Relaxed point defects in BeCdSi2P4 (I-4)

Each is one defect in a periodic cell, named by the atoms that it adds and removes. Nearby atoms may have rearranged, and its site needn't be the most stable one. Unless it was free, the lattice is the bulk crystal's, which may come from another functional.

Cr in place of one Si atom (Be6Cd6CrP24Si11, charge +2, atomic moments summing to 1.7 μB), relaxed in r2SCAN:
48
Lattice="2.6878 -8.0634 -5.2333 2.6878 8.0634 -5.2333 8.0634 -2.6878 5.2333" pbc="T T T"
Be 5.369 -0.004 -10.453
Cd 5.428 -2.744 -7.855
Cd 5.37 2.683 -7.828
P 3.917 -1.286 -6.453
P 6.89 -4.186 -6.353
P 9.255 -1.253 -6.412
P 6.882 1.234 -6.424
P 3.876 4.131 -6.423
Si 5.391 -0.037 -5.279
Si 5.344 -5.39 -5.206
Be 2.696 -2.682 -5.237
Be 8.065 -2.661 -5.198
P 4.197 1.523 -4.115
P 6.565 3.872 -4.124
P 6.632 -6.864 -4.041
P 4.102 -3.917 -4.019
P 9.507 -3.907 -4.03
P 6.63 -1.464 -4.029
P 12.005 -1.464 -4.021
P 9.506 1.493 -4.046
P 4.118 6.829 -4.041
Si 5.379 -8.077 -2.649
Cd 8.069 -5.385 -2.634
Si 5.376 -2.689 -2.636
Si 10.754 -2.687 -2.62
Cd 2.724 0.072 -2.634
Cd 8.025 0.052 -2.631
Cr 5.393 2.69 -2.613
Cd 8.018 5.301 -2.592
P 9.549 -6.819 -1.178
P 6.599 -3.939 -1.213
P 4.178 -1.412 -1.223
P 9.513 -1.418 -1.217
P 1.188 1.426 -1.179
P 9.557 3.925 -1.175
P 6.572 1.473 -1.118
Si 2.679 -2.646 -0.059
Si 8.063 -8.063 0
Be 5.417 -5.365 -0.036
Si 8.06 -2.684 -0.021
Be 5.374 -0.039 0.025
Be 10.707 0.001 -0.031
Si 8.093 2.684 0.036
P 9.344 -4.121 1.187
P 6.771 -1.269 1.211
P 9.314 1.18 1.222
Si 8.08 -5.351 2.59
Si 8.037 -0.027 2.611

Cr in place of one Si atom (Be6Cd6CrP24Si11, atomic moments summing to 1.9 μB), relaxed in r2SCAN:
48
Lattice="2.6878 -8.0634 -5.2333 2.6878 8.0634 -5.2333 8.0634 -2.6878 5.2333" pbc="T T T"
Cd 5.36 -2.649 -7.837
Cd 5.365 2.639 -7.814
P 6.833 -4.091 -6.416
P 9.286 -1.261 -6.435
P 3.845 -1.248 -6.396
P 6.913 1.237 -6.414
P 3.904 4.127 -6.429
Si 5.381 -5.381 -5.241
Be 8.089 -2.698 -5.237
Cr 5.376 0.006 -5.208
Si 10.752 -0.013 -5.233
P 6.648 -6.856 -4.062
P 4.103 1.548 -4.055
P 4.116 -3.949 -4.014
P 9.489 -3.911 -4.045
P 6.609 -1.549 -4.04
P 11.997 -1.494 -4.036
P 9.505 1.458 -4.032
P 6.62 3.913 -4.036
P 4.131 6.855 -4.036
Si 5.407 -8.058 -2.631
Cd 8.069 -5.395 -2.62
Si 5.385 -2.735 -2.594
Si 10.73 -2.701 -2.62
Cd 2.724 -0.012 -2.648
Cd 8.024 -0.008 -2.648
Si 5.346 2.724 -2.612
P 9.538 -6.833 -1.196
P 6.603 -3.972 -1.179
P 4.18 -1.447 -1.204
P 9.522 -1.426 -1.213
P 1.233 1.423 -1.219
P 6.577 1.451 -1.218
P 9.544 3.942 -1.204
Be 5.388 -5.366 0.019
Be 10.738 -5.42 0.014
Si 2.69 -2.679 -0.003
Si 8.072 -2.694 -0.012
Be 0.012 0.001 -0.003
Be 5.393 -0.001 -0.015
Be 10.707 0.044 -0.006
Si 8.05 2.7 -0.025
P 9.316 -4.17 1.191
P 6.83 -1.216 1.18
P 9.293 1.249 1.204
Si 8.068 -5.379 2.617
Cd 5.391 -2.684 2.601
Si 8.071 -0.005 2.616

Cr in place of one Si atom (Be6Cd6CrP24Si11, charge -2, atomic moments summing to 3.1 μB), relaxed in r2SCAN:
48
Lattice="2.6878 -8.0634 -5.2333 2.6878 8.0634 -5.2333 8.0634 -2.6878 5.2333" pbc="T T T"
Be 5.385 -0.004 -10.424
Cd 5.319 -2.613 -7.809
Cd 5.408 2.6 -7.764
P 6.817 -4.1 -6.436
P 3.734 -1.34 -6.386
P 9.276 -1.291 -6.416
P 7.029 1.323 -6.385
P 3.92 4.149 -6.426
Cr 5.373 -0.001 -5.28
Si 5.371 -5.378 -5.246
Be 8.064 -2.758 -5.212
Si 10.734 -0.06 -5.2
P 6.66 -6.865 -4.091
P 9.48 -3.928 -4.059
P 6.667 -1.605 -4.072
P 4.048 1.61 -4.094
P 4.1 -3.958 -4.025
P 11.984 -1.517 -3.977
P 9.52 1.454 -4.009
P 6.638 3.925 -4.045
P 4.161 6.868 -3.995
Cd 2.754 0.036 -2.681
Cd 7.993 -0.049 -2.681
Si 5.3 2.73 -2.671
Si 5.436 -8.004 -2.582
Cd 8.061 -5.403 -2.621
Si 10.701 -2.754 -2.574
Si 5.429 -2.739 -2.65
P 6.566 1.465 -1.271
P 9.491 -6.877 -1.182
P 6.643 -3.934 -1.175
P 4.197 -1.448 -1.247
P 9.537 -1.39 -1.205
P 1.215 1.41 -1.2
P 9.547 3.936 -1.184
Be 5.399 0.011 -0.055
Be 10.681 -5.449 -0.006
Be 5.465 -5.33 0.006
Si 2.714 -2.656 -0.004
Si 8.099 -2.66 -0.016
Be 10.708 0.088 0.023
Si 8.027 2.689 -0.029
P 9.313 -4.158 1.202
P 6.824 -1.207 1.18
P 9.272 1.258 1.198
Si 8.079 -5.369 2.629
Cd 5.396 -2.682 2.613
Si 8.066 -0.007 2.625

Cr in place of one Si atom (Be6Cd6CrP24Si11, charge -4, atomic moments summing to 3.3 μB), relaxed in r2SCAN:
48
Lattice="2.6878 -8.0634 -5.2333 2.6878 8.0634 -5.2333 8.0634 -2.6878 5.2333" pbc="T T T"
Be 5.365 0.013 -10.426
Cd 5.326 -2.617 -7.823
Cd 5.405 2.596 -7.769
P 6.817 -4.089 -6.422
P 3.756 -1.336 -6.425
P 9.268 -1.274 -6.427
P 7.048 1.334 -6.432
P 3.927 4.147 -6.417
Cr 5.385 0.03 -5.295
Si 5.356 -5.376 -5.235
Be 8.038 -2.718 -5.2
Si 10.738 -0.047 -5.198
Be 2.677 2.753 -5.193
P 6.686 -6.879 -4.131
P 9.462 -3.914 -4.074
P 4.093 -3.931 -4.038
P 6.662 -1.577 -4.02
P 11.984 -1.525 -3.998
P 9.496 1.459 -4.005
P 4.041 1.588 -4.027
P 6.639 3.891 -4.046
P 4.148 6.89 -4.016
Si 5.435 -7.978 -2.612
Cd 8.049 -5.4 -2.624
Si 10.715 -2.773 -2.586
Si 5.434 -2.733 -2.638
Cd 8.012 -0.063 -2.637
Cd 2.732 0.019 -2.642
Si 5.288 2.722 -2.645
P 6.574 1.47 -1.256
P 9.492 -6.873 -1.192
P 6.621 -3.95 -1.159
P 4.204 -1.462 -1.233
P 9.568 -1.414 -1.186
P 1.181 1.427 -1.201
P 9.551 3.934 -1.196
Be 5.422 0.001 -0.058
Be 10.706 -5.432 -0.028
Be 5.447 -5.345 0.025
Si 2.729 -2.653 0.017
Si 8.104 -2.684 -0.007
Si 8.025 2.696 -0.025
P 9.335 -4.186 1.186
P 6.811 -1.213 1.157
P 9.277 1.243 1.176
Si 8.089 -5.381 2.621
Cd 5.38 -2.684 2.612
Si 8.042 -0.001 2.606

Cr in place of one Si atom (Be6Cd6CrP24Si11, charge -3, atomic moments summing to 3.5 μB), loosely relaxed in r2SCAN:
48
Lattice="2.6878 -8.0634 -5.2333 2.6878 8.0634 -5.2333 8.0634 -2.6878 5.2333" pbc="T T T"
Be 5.375 0.001 -10.425
Cd 5.318 -2.616 -7.822
Cd 5.409 2.592 -7.777
P 6.817 -4.077 -6.429
P 3.749 -1.33 -6.427
P 9.266 -1.283 -6.428
P 7.04 1.329 -6.425
P 3.923 4.137 -6.423
Cr 5.377 0.029 -5.291
Si 5.372 -5.363 -5.249
Be 8.033 -2.719 -5.196
Si 10.733 -0.058 -5.218
Be 2.665 2.756 -5.19
P 6.671 -6.87 -4.118
P 9.463 -3.914 -4.083
P 4.108 -3.938 -4.028
P 6.654 -1.574 -4.024
P 11.973 -1.518 -3.991
P 9.516 1.441 -4.001
P 4.04 1.596 -4.039
P 6.626 3.906 -4.038
P 4.164 6.872 -4.004
Cd 2.746 0.023 -2.654
Si 5.433 -7.983 -2.599
Cd 8.054 -5.395 -2.635
Si 10.702 -2.771 -2.587
Si 5.451 -2.739 -2.631
Cd 8.007 -0.062 -2.647
Si 5.278 2.725 -2.647
P 6.566 1.466 -1.267
P 9.492 -6.864 -1.19
P 6.635 -3.96 -1.154
P 4.201 -1.463 -1.234
P 9.566 -1.4 -1.192
P 1.202 1.416 -1.192
P 9.548 3.932 -1.188
Be 5.413 0.002 -0.06
Be 5.457 -5.357 0.023
Be 10.703 -5.423 -0.025
Si 2.713 -2.661 0
Si 8.107 -2.668 -0.026
Si 8.019 2.69 -0.03
P 9.316 -4.164 1.202
P 6.829 -1.215 1.175
P 9.27 1.247 1.182
Si 8.084 -5.382 2.627
Cd 5.386 -2.687 2.612
Si 8.064 -0.003 2.622

Cr in place of one Si atom (Be6Cd6CrP24Si11, charge -1, atomic moments summing to 2.5 μB), relaxed in r2SCAN:
48
Lattice="2.6878 -8.0634 -5.2333 2.6878 8.0634 -5.2333 8.0634 -2.6878 5.2333" pbc="T T T"
Be 5.384 -0.004 -10.436
Cd 5.339 -2.62 -7.814
Cd 5.389 2.606 -7.774
P 6.824 -4.107 -6.444
P 3.727 -1.343 -6.384
P 9.271 -1.282 -6.426
P 7.031 1.323 -6.383
P 3.917 4.139 -6.418
Cr 5.368 0.003 -5.394
Si 5.374 -5.38 -5.247
Be 8.032 -2.702 -5.231
Si 10.729 -0.051 -5.206
Be 2.683 2.73 -5.21
P 6.663 -6.858 -4.091
P 9.457 -3.914 -4.066
P 6.596 -1.519 -4.059
P 4.118 1.523 -4.066
P 4.101 -3.963 -4.016
P 11.984 -1.518 -3.989
P 9.516 1.46 -4.014
P 6.639 3.926 -4.04
P 4.15 6.874 -4
Cd 2.729 0.018 -2.657
Cd 8.018 -0.038 -2.661
Si 5.438 -8.011 -2.608
Cd 8.063 -5.401 -2.62
Si 5.393 -2.719 -2.632
Si 10.693 -2.747 -2.599
Si 5.345 2.713 -2.648
Si 10.763 2.691 -2.599
P 9.492 -6.877 -1.188
P 6.641 -3.921 -1.194
P 4.178 -1.443 -1.222
P 9.544 -1.405 -1.201
P 1.217 1.413 -1.198
P 6.588 1.454 -1.24
P 9.545 3.94 -1.184
Be 10.674 -5.471 0.008
Be 5.468 -5.308 0.011
Si 2.702 -2.663 0.006
Si 8.095 -2.666 -0.01
Be 5.402 0.002 -0.043
Si 8.039 2.695 -0.019
P 9.312 -4.167 1.201
P 6.829 -1.208 1.181
P 9.293 1.25 1.211
Cd 5.399 -2.678 2.614
Si 8.069 -0.01 2.626

Cr in place of one Si atom (Be6Cd6CrP24Si11, charge +1, atomic moments summing to 1.3 μB), relaxed in r2SCAN:
48
Lattice="2.6878 -8.0634 -5.2333 2.6878 8.0634 -5.2333 8.0634 -2.6878 5.2333" pbc="T T T"
Cd 5.371 -2.649 -7.83
Cd 5.349 2.636 -7.8
P 6.835 -4.089 -6.402
P 9.273 -1.257 -6.428
P 3.831 -1.213 -6.359
P 6.923 1.193 -6.382
P 3.894 4.13 -6.423
Si 5.389 -5.393 -5.237
Be 8.104 -2.696 -5.234
Cr 5.366 0.008 -5.2
P 6.658 -6.858 -4.063
P 6.578 -1.554 -4.061
P 4.13 1.56 -4.07
P 4.127 -3.965 -4
P 9.485 -3.917 -4.048
P 12.008 -1.498 -4.045
P 9.507 1.455 -4.042
P 6.615 3.926 -4.039
P 4.123 6.859 -4.039
Si 5.411 -8.063 -2.651
Cd 2.727 -0.021 -2.66
Cd 8.019 -0.001 -2.66
Cd 8.072 -5.397 -2.618
Si 5.381 -2.742 -2.579
Si 10.733 -2.7 -2.644
Si 5.357 2.74 -2.607
P 9.541 -6.838 -1.2
P 6.606 -3.978 -1.181
P 4.18 -1.442 -1.205
P 9.522 -1.436 -1.216
P 1.247 1.427 -1.233
P 6.578 1.45 -1.218
P 9.546 3.948 -1.203
Si 8.07 -8.077 -0.009
Be 10.733 -5.454 0.029
Be 5.383 -5.345 0.027
Si 2.684 -2.67 -0.009
Si 8.061 -2.697 -0.009
Be 0.023 0.003 -0.016
Be 5.393 -0.004 -0.016
Be 10.681 0.051 -0.005
Si 8.055 2.705 -0.028
P 9.317 -4.173 1.184
P 6.83 -1.213 1.176
P 9.285 1.263 1.219
Si 8.061 -5.375 2.612
Cd 5.398 -2.677 2.6
Si 8.07 -0.008 2.615

Cr in place of one Si atom (Be6Cd6CrP24Si11, charge +1, atomic moments summing to 1.5 μB), relaxed in HSE06:
48
Lattice="2.6878 -8.0634 -5.2333 2.6878 8.0634 -5.2333 8.0634 -2.6878 5.2333" pbc="T T T"
Cd 5.378 -2.648 -7.838
Cd 5.344 2.637 -7.804
P 6.839 -4.082 -6.401
P 3.8 -1.231 -6.362
P 9.254 -1.248 -6.425
P 6.955 1.213 -6.384
P 3.894 4.136 -6.418
Si 5.391 -5.387 -5.242
Be 8.104 -2.705 -5.237
Cr 5.363 0.009 -5.173
Si 10.755 -0.019 -5.246
P 6.667 -6.857 -4.079
P 9.481 -3.917 -4.06
P 12.007 -1.505 -4.051
P 4.088 1.602 -4.065
P 4.132 -3.955 -4.004
P 6.608 -1.596 -4.046
P 9.514 1.452 -4.04
P 6.61 3.911 -4.046
P 4.126 6.869 -4.046
Si 5.412 -8.043 -2.662
Si 10.733 -2.714 -2.656
Cd 2.732 -0.025 -2.657
Cd 8.029 -0.006 -2.659
Cd 8.07 -5.394 -2.618
Si 5.392 -2.747 -2.569
Si 5.342 2.734 -2.609
P 9.539 -6.838 -1.195
P 6.607 -3.984 -1.165
P 4.191 -1.443 -1.2
P 9.543 -1.443 -1.203
P 1.245 1.428 -1.228
P 6.571 1.445 -1.224
P 9.547 3.947 -1.2
Be 10.722 -5.454 0.029
Be 5.396 -5.351 0.036
Si 2.691 -2.669 -0.008
Si 8.067 -2.7 -0.01
Be 0.022 0.002 -0.02
Be 5.401 -0.004 -0.016
Be 10.676 0.074 -0.005
Si 8.046 2.703 -0.036
P 9.319 -4.176 1.184
P 6.831 -1.215 1.176
P 9.274 1.269 1.213
Si 8.064 -5.374 2.612
Cd 5.382 -2.681 2.601
Si 8.067 -0.007 2.616

Cr in place of one Si atom (Be6Cd6CrP24Si11, atomic moments summing to 2.1 μB), relaxed in HSE06:
48
Lattice="2.6878 -8.0634 -5.2333 2.6878 8.0634 -5.2333 8.0634 -2.6878 5.2333" pbc="T T T"
Cd 5.362 -2.647 -7.84
Cd 5.366 2.64 -7.818
P 6.831 -4.089 -6.416
P 3.824 -1.263 -6.402
P 9.275 -1.256 -6.435
P 6.925 1.249 -6.413
P 3.906 4.132 -6.427
Si 5.379 -5.38 -5.24
Be 8.089 -2.705 -5.245
Cr 5.372 -0.002 -5.199
Si 10.749 -0.02 -5.233
P 6.652 -6.859 -4.072
P 9.483 -3.909 -4.053
P 4.085 1.568 -4.052
P 4.117 -3.936 -4.021
P 6.634 -1.569 -4.035
P 11.996 -1.5 -4.038
P 9.507 1.458 -4.036
P 6.616 3.904 -4.039
P 4.135 6.863 -4.038
Si 5.406 -8.045 -2.633
Cd 8.065 -5.392 -2.62
Si 5.391 -2.736 -2.594
Si 10.727 -2.71 -2.627
Cd 2.723 -0.011 -2.645
Cd 8.034 -0.01 -2.643
Si 5.34 2.723 -2.611
P 9.535 -6.835 -1.193
P 6.603 -3.97 -1.169
P 4.187 -1.447 -1.203
P 9.537 -1.434 -1.204
P 1.227 1.424 -1.212
P 6.577 1.452 -1.22
P 9.548 3.939 -1.198
Be 5.394 -5.365 0.024
Be 10.729 -5.421 0.013
Si 2.694 -2.676 -0.002
Si 8.074 -2.691 -0.006
Be 0.011 0 -0.001
Be 5.397 0.001 -0.018
Be 10.707 0.054 -0.011
Si 8.049 2.699 -0.022
P 9.318 -4.172 1.191
P 6.827 -1.213 1.18
P 9.292 1.246 1.199
Si 8.068 -5.379 2.616
Cd 5.386 -2.688 2.603
Si 8.069 -0.005 2.617

Cr in place of one Si atom (Be6Cd6CrP24Si11, charge -1, atomic moments summing to 2.6 μB), relaxed in HSE06:
48
Lattice="2.6878 -8.0634 -5.2333 2.6878 8.0634 -5.2333 8.0634 -2.6878 5.2333" pbc="T T T"
Be 5.379 -0.003 -10.436
Cd 5.332 -2.618 -7.812
Cd 5.39 2.607 -7.78
P 6.823 -4.106 -6.443
P 3.722 -1.344 -6.367
P 9.26 -1.275 -6.426
P 7.057 1.346 -6.388
P 3.921 4.14 -6.413
Cr 5.397 0.01 -5.395
Si 5.372 -5.383 -5.248
Be 8.033 -2.71 -5.237
Si 10.728 -0.055 -5.206
Be 2.682 2.734 -5.213
P 6.667 -6.865 -4.101
P 9.458 -3.908 -4.072
P 6.614 -1.538 -4.06
P 4.108 1.532 -4.075
P 4.101 -3.956 -4.023
P 11.98 -1.524 -3.99
P 9.516 1.46 -4.016
P 6.633 3.917 -4.042
P 4.147 6.879 -4.003
Cd 2.728 0.016 -2.658
Cd 8.022 -0.04 -2.658
Si 5.436 -8.002 -2.613
Cd 8.059 -5.398 -2.623
Si 10.697 -2.758 -2.594
Si 5.395 -2.721 -2.634
Si 5.333 2.711 -2.65
Si 10.762 2.686 -2.596
P 9.49 -6.874 -1.184
P 6.639 -3.917 -1.186
P 4.186 -1.445 -1.22
P 9.554 -1.409 -1.197
P 1.209 1.412 -1.196
P 6.582 1.456 -1.244
P 9.547 3.935 -1.178
Be 10.667 -5.469 0.009
Be 5.478 -5.301 0.017
Si 2.704 -2.66 0.009
Si 8.097 -2.663 -0.008
Be 5.406 0.004 -0.047
Si 8.035 2.691 -0.016
P 9.308 -4.17 1.202
P 6.824 -1.208 1.182
P 9.292 1.246 1.206
Cd 5.392 -2.685 2.618
Si 8.064 -0.008 2.626

Cr in place of one Si atom (Be6Cd6CrP24Si11, charge -2, atomic moments summing to 3.2 μB), relaxed in HSE06:
48
Lattice="2.6878 -8.0634 -5.2333 2.6878 8.0634 -5.2333 8.0634 -2.6878 5.2333" pbc="T T T"
Be 5.382 0 -10.423
Cd 5.316 -2.616 -7.814
Cd 5.411 2.608 -7.774
P 6.82 -4.094 -6.438
P 3.718 -1.355 -6.388
P 9.266 -1.286 -6.416
P 7.047 1.344 -6.389
P 3.923 4.15 -6.421
Cr 5.385 -0.011 -5.284
Si 5.371 -5.374 -5.247
Be 8.065 -2.764 -5.216
Si 10.731 -0.065 -5.2
P 6.663 -6.869 -4.102
P 9.475 -3.925 -4.07
P 6.689 -1.625 -4.065
P 4.037 1.62 -4.1
P 4.104 -3.944 -4.031
P 11.98 -1.526 -3.975
P 9.522 1.451 -4.005
P 6.627 3.918 -4.047
P 4.161 6.879 -3.996
Cd 8.001 -0.056 -2.671
Cd 2.752 0.038 -2.681
Si 5.287 2.727 -2.671
Si 5.438 -7.991 -2.585
Cd 8.057 -5.399 -2.621
Si 10.696 -2.767 -2.575
Si 5.437 -2.74 -2.646
P 6.564 1.469 -1.274
P 9.489 -6.879 -1.178
P 6.636 -3.935 -1.162
P 4.204 -1.446 -1.245
P 9.55 -1.397 -1.195
P 1.211 1.412 -1.196
P 9.549 3.935 -1.179
Be 5.403 0.014 -0.06
Be 10.672 -5.45 -0.006
Be 5.473 -5.33 0.017
Si 8.101 -2.66 -0.013
Si 2.714 -2.649 -0.003
Be 10.708 0.094 0.025
Si 8.025 2.687 -0.027
P 9.31 -4.161 1.203
P 6.821 -1.205 1.177
P 9.272 1.253 1.19
Si 8.08 -5.371 2.632
Cd 5.389 -2.686 2.614
Si 8.064 -0.005 2.623

Cr in place of one Si atom (Be6Cd6CrP24Si11, charge +2), relaxed in HSE06:
48
Lattice="2.6878 -8.0634 -5.2333 2.6878 8.0634 -5.2333 8.0634 -2.6878 5.2333" pbc="T T T"
Cd 5.371 -2.653 -7.822
Cd 5.355 2.65 -7.802
P 6.836 -4.099 -6.404
P 9.264 -1.255 -6.425
P 3.891 4.128 -6.421
P 3.838 -1.168 -6.278
P 6.874 1.135 -6.276
Be 8.132 -2.715 -5.253
Si 5.389 -5.399 -5.232
Cr 5.358 -0.019 -5.193
P 4.216 1.555 -4.179
P 6.545 -1.547 -4.146
P 12.028 -1.494 -4.054
P 9.503 1.471 -4.06
P 6.594 3.918 -4.051
P 6.641 -6.861 -4.038
P 4.134 -3.951 -4.007
P 9.499 -3.92 -4.039
P 4.102 6.867 -4.038
Si 10.746 -2.678 -2.654
Cd 2.737 -0.02 -2.68
Cd 8.021 0.017 -2.671
Si 5.39 -8.079 -2.641
Cd 8.074 -5.397 -2.612
Si 5.363 -2.721 -2.578
Si 5.379 2.722 -2.593
P 9.547 -6.835 -1.198
P 6.599 -3.962 -1.194
P 4.178 -1.422 -1.193
P 9.525 -1.44 -1.225
P 1.263 1.425 -1.244
P 6.578 1.432 -1.194
P 9.55 3.945 -1.198
Si 8.076 -8.073 -0.012
Be 10.726 -5.469 0.044
Be 5.378 -5.322 0.031
Si 2.671 -2.658 -0.009
Si 8.057 -2.698 -0.011
Be 0.029 0.009 -0.033
Be 5.387 -0.008 0.01
Be 10.669 0.059 -0.024
Si 8.065 2.699 -0.021
P 9.32 -4.177 1.174
P 6.824 -1.217 1.18
P 9.289 1.255 1.227
Si 8.059 -5.372 2.609
Cd 5.393 -2.691 2.603
Si 8.068 -0.015 2.617

Cr in place of one Si atom (Be6Cd6CrP24Si11, charge -4, atomic moments summing to 3.4 μB), relaxed in HSE06:
48
Lattice="2.6878 -8.0634 -5.2333 2.6878 8.0634 -5.2333 8.0634 -2.6878 5.2333" pbc="T T T"
Be 5.364 0.014 -10.435
Cd 5.328 -2.616 -7.828
Cd 5.402 2.605 -7.786
P 6.808 -4.093 -6.419
P 3.731 -1.358 -6.432
P 9.254 -1.263 -6.418
P 7.064 1.363 -6.449
P 3.933 4.148 -6.41
Cr 5.398 0.016 -5.326
Si 5.358 -5.38 -5.216
Be 8.025 -2.723 -5.208
Si 10.74 -0.052 -5.199
Be 2.685 2.749 -5.19
P 6.701 -6.887 -4.136
P 9.448 -3.899 -4.087
P 4.088 -3.919 -4.045
P 6.678 -1.593 -4.015
P 11.98 -1.535 -4.001
P 9.504 1.452 -3.998
P 4.043 1.595 -4.032
P 6.631 3.888 -4.048
P 4.15 6.902 -4.021
Si 5.439 -7.966 -2.616
Cd 8.048 -5.391 -2.623
Si 10.711 -2.786 -2.588
Si 5.444 -2.74 -2.643
Cd 8.016 -0.068 -2.625
Cd 2.741 0.025 -2.639
Si 5.278 2.723 -2.643
Cd 8.057 5.379 -2.616
P 6.575 1.479 -1.255
P 9.489 -6.869 -1.185
P 4.217 -1.466 -1.235
P 9.581 -1.427 -1.173
P 1.18 1.439 -1.196
P 9.548 3.926 -1.192
P 6.612 -3.953 -1.147
Be 5.429 0.002 -0.064
Be 10.69 -5.428 -0.022
Be 5.454 -5.349 0.034
Si 8.099 -2.685 -0.007
Si 2.732 -2.645 0.016
Si 8.022 2.696 -0.008
P 9.334 -4.176 1.193
P 6.806 -1.215 1.16
P 9.281 1.23 1.169
Si 8.096 -5.381 2.625
Si 8.033 0.002 2.605

Cr in place of one Si atom (Be6Cd6CrP24Si11, charge -3, atomic moments summing to 3.6 μB), relaxed in HSE06:
48
Lattice="2.6878 -8.0634 -5.2333 2.6878 8.0634 -5.2333 8.0634 -2.6878 5.2333" pbc="T T T"
Be 5.373 0.001 -10.428
Cd 5.319 -2.616 -7.826
Cd 5.41 2.606 -7.792
P 6.816 -4.078 -6.427
P 3.723 -1.354 -6.439
P 9.25 -1.275 -6.425
P 7.054 1.356 -6.437
P 3.927 4.14 -6.416
Cr 5.391 0.003 -5.32
Si 5.37 -5.363 -5.244
Be 8.024 -2.724 -5.2
Si 10.728 -0.067 -5.214
Be 2.672 2.755 -5.185
P 6.677 -6.87 -4.124
P 9.452 -3.902 -4.093
P 4.042 1.6 -4.052
P 4.112 -3.924 -4.035
P 6.676 -1.594 -4.014
P 11.97 -1.526 -3.99
P 9.521 1.436 -3.998
P 6.618 3.899 -4.04
P 4.164 6.882 -4.008
Cd 2.754 0.027 -2.659
Si 5.266 2.723 -2.65
Si 5.433 -7.97 -2.604
Cd 8.054 -5.388 -2.633
Si 10.696 -2.781 -2.589
Si 5.457 -2.739 -2.631
Cd 8.014 -0.064 -2.634
Si 10.772 2.68 -2.602
P 6.567 1.477 -1.266
P 9.487 -6.87 -1.183
P 4.21 -1.462 -1.229
P 9.577 -1.409 -1.178
P 1.201 1.418 -1.188
P 9.546 3.928 -1.185
P 6.633 -3.955 -1.139
Be 5.417 0.01 -0.065
Be 5.466 -5.36 0.024
Be 10.692 -5.424 -0.026
Si 2.717 -2.657 0.004
Si 8.108 -2.666 -0.016
Si 8.017 2.693 -0.017
P 9.316 -4.163 1.208
P 6.824 -1.212 1.18
P 9.272 1.239 1.175
Cd 5.374 -2.688 2.614
Si 8.064 -0.002 2.622
